Relaxed crystal structures

BiGeSbSe4 (R3m), relaxed in r2SCAN+rVV10:
{"group": "R3m", "cell": {"a": 4.05, "c": 38.911}, "sites": [["Ge", "3a", 0, 0, 0], ["Bi", "3a", 0, 0, 0.4251], ["Sb", "3a", 0, 0, 0.5779], ["Se", "3a", 0, 0, 0.133], ["Se", "3a", 0, 0, 0.8721], ["Se", "3a", 0, 0, 0.2932], ["Se", "3a", 0, 0, 0.7073]]}

Bi2GeTeSe3 (R3m), relaxed in r2SCAN+rVV10:
{"group": "R3m", "cell": {"a": 4.158, "c": 39.679}, "sites": [["Ge", "3a", 0, 0, 0], ["Bi", "3a", 0, 0, 0.4319], ["Bi", "3a", 0, 0, 0.5792], ["Se", "3a", 0, 0, 0.1373], ["Se", "3a", 0, 0, 0.8737], ["Se", "3a", 0, 0, 0.2948], ["Te", "3a", 0, 0, 0.71]]}

Bi2Ge2TeSe4 (P-3m1), relaxed in r2SCAN+rVV10:
{"group": "P-3m1", "cell": {"a": 4.115, "c": 16.474}, "sites": [["Te", "1a", 0, 0, 0], ["Ge", "2d", "1/3", "2/3", 0.1074], ["Se", "2d", "2/3", "1/3", 0.2003], ["Bi", "2c", 0, 0, 0.3199], ["Se", "2d", "1/3", "2/3", 0.4148]]}

GeSb2Se3S (R3m), relaxed in r2SCAN+rVV10:
{"group": "R3m", "cell": {"a": 3.975, "c": 38.319}, "sites": [["Ge", "3a", 0, 0, 0], ["Sb", "3a", 0, 0, 0.4253], ["Sb", "3a", 0, 0, 0.5747], ["S", "3a", 0, 0, 0.128], ["Se", "3a", 0, 0, 0.8674], ["Se", "3a", 0, 0, 0.2919], ["Se", "3a", 0, 0, 0.7089]]}

GeSb2Se4 (R-3m), relaxed in r2SCAN+rVV10:
{"group": "R-3m", "cell": {"a": 4.003, "c": 39.322}, "sites": [["Ge", "3a", 0, 0, 0], ["Sb", "6c", 0, 0, 0.2444], ["Se", "6c", 0, 0, 0.1283], ["Se", "6c", 0, 0, 0.3738]]}

GeSb2Se4 (R-3m), relaxed in r2SCAN:
{"group": "R-3m", "cell": {"a": 4.025, "c": 40.164}, "sites": [["Ge", "3a", 0, 0, 0], ["Sb", "6c", 0, 0, 0.2458], ["Se", "6c", 0, 0, 0.1258], ["Se", "6c", 0, 0, 0.3731]]}
